Relaxed crystal structures

LiPdGaF6 (P-31c), relaxed in r2SCAN:
{"group": "P-31c", "cell": {"a": 5.055, "c": 9.226}, "sites": [["Li", "2c", "1/3", "2/3", 0.25], ["Pd", "2b", 0, 0, 0], ["Ga", "2d", "2/3", "1/3", 0.25], ["F", "12i", 0.0148, 0.3622, 0.6363]]}

LiCaInF6 (P-31c), relaxed in r2SCAN:
{"group": "P-31c", "cell": {"a": 5.28, "c": 9.867}, "sites": [["Li", "2c", "1/3", "2/3", 0.25], ["Ca", "2b", 0, 0, 0], ["In", "2d", "2/3", "1/3", 0.25], ["F", "12i", -0.0066, 0.3447, 0.6363]]}

LiCdInF6 (P-31c), relaxed in r2SCAN:
{"group": "P-31c", "cell": {"a": 5.59, "c": 8.665}, "sites": [["Cd", "2c", "1/3", "2/3", 0.25], ["Li", "2b", 0, 0, 0], ["In", "2d", "2/3", "1/3", 0.25], ["F", "12i", 0.0206, 0.3423, 0.6242]]}

LiAgSnF6 (P-31c), relaxed in r2SCAN:
{"group": "P-31c", "cell": {"a": 5.629, "c": 8.668}, "sites": [["Ag", "2c", "1/3", "2/3", 0.25], ["Li", "2b", 0, 0, 0], ["Sn", "2d", "2/3", "1/3", 0.25], ["F", "12i", 0.0635, 0.3604, 0.6199]]}

LiAgSnF6 (R3), relaxed in r2SCAN:
{"group": "R3", "cell": {"a": 5.571, "c": 13.612}, "sites": [["Sn", "3a", 0, 0, 0], ["Li", "3a", 0, 0, 0.4979], ["Ag", "3a", 0, 0, 0.249], ["F", "9b", 0.2248, 0.3287, 0.082], ["F", "9b", -0.2305, -0.3262, -0.0838]]}

LiCuSnF6 (R3), relaxed in r2SCAN:
{"group": "R3", "cell": {"a": 5.329, "c": 13.745}, "sites": [["Sn", "3a", 0, 0, 0], ["Li", "3a", 0, 0, 0.4894], ["Cu", "3a", 0, 0, 0.2358], ["F", "9b", 0.2704, 0.3296, 0.0801], ["F", "9b", -0.2774, -0.3225, -0.0859]]}

LiCdInF6 (R3), relaxed in r2SCAN:
{"group": "R3", "cell": {"a": 5.605, "c": 13.682}, "sites": [["In", "3a", 0, 0, 0], ["Li", "3a", 0, 0, 0.5071], ["Cd", "3a", 0, 0, 0.29], ["F", "9b", 0.2641, 0.3511, 0.0768], ["F", "9b", -0.2866, -0.3294, -0.0873]]}

LiInSnF6 (R3), relaxed in r2SCAN:
{"group": "R3", "cell": {"a": 5.833, "c": 13.74}, "sites": [["In", "3a", 0, 0, 0], ["Li", "3a", 0, 0, 0.5221], ["Sn", "3a", 0, 0, 0.2892], ["F", "9b", 0.2326, 0.3646, 0.0712], ["F", "9b", -0.2366, -0.3376, -0.0806]]}

LiAgSnF6 (Pc), relaxed in r2SCAN:
{"group": "Pn", "cell": {"a": 5.543, "b": 5.585, "c": 7.866, "beta": 90.22}, "sites": [["Sn", "2a", 0, 0.2578, 0], ["Li", "2a", 0.0016, 0.2534, 0.501], ["Ag", "2a", 0.5081, 0.2132, 0.249], ["F", "2a", 0.0711, 0.2648, 0.2467], ["F", "2a", 0.9371, 0.2415, 0.7534], ["F", "2a", 0.7164, 0.4644, 0.0376], ["F", "2a", 0.2806, 0.0433, 0.9711], ["F", "2a", 0.2048, 0.542, 0.9632], ["F", "2a", 0.7872, 0.9772, 0.0326]]}

LiBaRhF6 (F-43m), relaxed in r2SCAN:
{"group": "F-43m", "cell": {"a": 7.982}, "sites": [["Li", "4a", 0, 0, 0], ["Ba", "4c", 0.25, 0.25, 0.25], ["Rh", "4b", 0.5, 0.5, 0.5], ["F", "24f", 0.2519, 0, 0]]}

LiInSnF6 (Pc), relaxed in r2SCAN:
{"group": "Pn", "cell": {"a": 5.85, "b": 5.822, "c": 8.095, "beta": 92.07}, "sites": [["In", "2a", 0, 0.2742, 0], ["Li", "2a", 0.0137, 0.2723, 0.5111], ["Sn", "2a", 0.5885, 0.1898, 0.2547], ["F", "2a", -0.0344, 0.2375, 0.2592], ["F", "2a", 0.9764, 0.1978, 0.7481], ["F", "2a", 0.7349, 0.4976, 0.0252], ["F", "2a", 0.228, -0.0013, 0.9751], ["F", "2a", 0.2385, 0.5252, 0.9839], ["F", "2a", 0.7323, 1.0247, 0.0349]]}

LiGaSnF6 (Pc), relaxed in r2SCAN:
{"group": "Pn", "cell": {"a": 5.603, "b": 5.589, "c": 7.774, "beta": 89.35}, "sites": [["Ga", "2a", 0, 0.2642, 0], ["Li", "2a", 0.0131, 0.282, 0.506], ["Sn", "2a", 0.5702, 0.1966, 0.2544], ["F", "2a", -0.0269, 0.2427, 0.247], ["F", "2a", 0.9843, 0.2167, 0.7586], ["F", "2a", 0.7531, 0.4856, 0.0124], ["F", "2a", 0.219, 0.0029, 0.9863], ["F", "2a", 0.2335, 0.4955, 0.989], ["F", "2a", 0.7434, 0.0222, 0.024]]}

LiGaSnF6 (R3), relaxed in r2SCAN:
{"group": "R3", "cell": {"a": 5.527, "c": 13.788}, "sites": [["Ga", "3a", 0, 0, 0], ["Li", "3a", 0, 0, 0.5194], ["Sn", "3a", 0, 0, 0.2891], ["F", "9b", 0.1873, 0.3393, 0.0732], ["F", "9b", -0.1848, -0.3241, -0.0765]]}

LiGaSnF6 (Pc), relaxed in PBEsol:
{"group": "Pn", "cell": {"a": 5.614, "b": 5.575, "c": 7.802, "beta": 89.18}, "sites": [["Ga", "2a", 0, 0.2606, 0], ["Li", "2a", 0.0178, 0.2718, 0.51], ["Sn", "2a", 0.5776, 0.2081, 0.2582], ["F", "2a", -0.0175, 0.2456, 0.2477], ["F", "2a", 0.9765, 0.2208, 0.7604], ["F", "2a", 0.7447, 0.478, 0.0207], ["F", "2a", 0.2284, 0.0074, 0.9843], ["F", "2a", 0.2249, 0.5048, 0.984], ["F", "2a", 0.7505, 0.014, 0.0291]]}

LiSnMoF6 (Cm), relaxed in r2SCAN:
{"group": "Cm", "cell": {"a": 9.627, "b": 5.745, "c": 5.756, "beta": 122.88}, "sites": [["Li", "2a", 0, 0, 0], ["Sn", "2a", 0.2577, 0, 0.8237], ["Mo", "2a", 0.5198, 0, 0.4862], ["F", "2a", 0.261, 0, 0.2078], ["F", "2a", 0.7682, 0, 0.7108], ["F", "4b", 0.0531, 0.2356, 0.7577], ["F", "4b", 0.4836, 0.2389, 0.1953]]}

LiGaSnF6 (Cm), relaxed in r2SCAN:
{"group": "Cm", "cell": {"a": 9.637, "b": 5.563, "c": 5.609, "beta": 126.31}, "sites": [["Li", "2a", 0, 0, 0], ["Sn", "2a", 0.2532, 0, 0.8112], ["Ga", "2a", 0.516, 0, 0.4898], ["F", "2a", 0.2663, 0, 0.2233], ["F", "2a", 0.7539, 0, 0.6988], ["F", "4b", 0.0332, 0.2509, 0.7329], ["F", "4b", 0.4847, 0.2314, 0.2075]]}
